Relaxed structures: In0.4375Ga0.5625As0.6875P0.3125/In0.5Al0.5P on GaAs(001)

Each layer is strained to the substrate's lattice, and an alloy is one quasirandom cell.

A superlattice of the two layers (Al12As15Ga13In23P33), relaxed in r2SCAN:
96
Lattice="7.9917 0 0 0 7.9917 0 0 0 34.7143" pbc="T T T"
Ga 4.042 0.001 0.711
In 7.964 0.004 0.703
Ga 0.004 3.982 0.692
Ga 4.005 3.991 0.716
P 2.002 3.93 2.038
P 6.005 3.981 1.996
P 5.899 0.01 2.143
As 2.102 0.087 2.193
Ga 2.055 2.111 3.577
In 5.951 2.053 3.621
In 2.012 5.908 3.61
In 5.98 5.937 3.575
As 0.122 2.093 5.081
P 3.882 2.123 5.082
As 4.006 5.897 5.229
As 7.983 5.897 5.207
In 3.95 0.094 6.607
Ga 3.964 3.919 6.605
In 0.05 0.031 6.666
Ga 0.041 3.96 6.656
As 5.974 3.886 7.993
As 2.032 3.992 8.117
As 5.979 0.096 8.206
As 2.021 7.975 8.332
Ga 2.016 2.046 9.607
Ga 5.977 2.061 9.592
In 5.932 5.921 9.629
Ga 2.067 5.928 9.663
As 3.999 2.024 11.036
As 7.989 2.119 10.964
As 0.101 5.865 11.088
P 3.898 5.965 11.158
Ga 3.989 7.984 12.444
In 7.988 0.041 12.497
Ga 3.964 3.996 12.493
Ga 0.042 3.941 12.567
P 5.868 0.004 13.849
P 5.968 3.983 13.767
P 2.039 3.873 13.911
As 2.109 0.123 13.998
In 5.939 5.963 15.324
In 5.9 2.024 15.364
In 2.036 5.929 15.382
Ga 2.095 2.072 15.472
As 0.057 2.097 16.836
As 7.965 5.898 16.912
P 3.938 2.021 16.984
As 4.007 5.988 17.042
In 7.978 0.017 18.393
Al 3.991 0.052 18.357
Al 3.998 3.955 18.372
Al 7.97 3.984 18.375
P 1.991 3.983 19.643
P 5.981 4.056 19.712
P 2.112 0.02 19.762
P 5.861 7.929 19.813
In 5.954 2.029 21.249
In 2.036 5.96 21.22
Al 5.948 5.963 21.16
In 2.032 2.039 21.256
P 7.865 5.993 22.547
P 7.987 1.995 22.717
P 4.121 5.878 22.678
P 3.996 2.105 22.836
Al 4.03 4.037 24.17
In 7.946 4.044 24.167
In 4.031 7.945 24.171
In 7.945 7.94 24.166
P 2.101 4.118 25.535
P 5.877 4.003 25.656
P 1.991 7.882 25.651
P 5.991 -0.001 25.77
In 2.033 2.036 27.008
Al 5.96 2.032 27.015
Al 2.029 5.964 27.002
Al 5.962 5.965 27.01
P 7.99 5.875 28.258
P 7.881 2.112 28.378
P 3.998 5.999 28.371
P 4.111 1.993 28.492
Al 4.026 4.035 29.73
Al 7.956 4.035 29.744
In 7.949 7.951 29.725
Al 4.035 7.952 29.763
P 2.009 4.008 30.973
P 5.976 4.132 31.1
P 2.091 7.986 31.082
P 5.899 7.865 31.227
In 5.962 2.043 32.545
In 2.044 2.034 32.551
In 2.03 5.963 32.581
Al 5.965 5.954 32.633
P 0.005 2.095 34.013
P 7.914 5.892 33.993
P 4.007 2.006 34.134
P 4.076 5.978 34.097
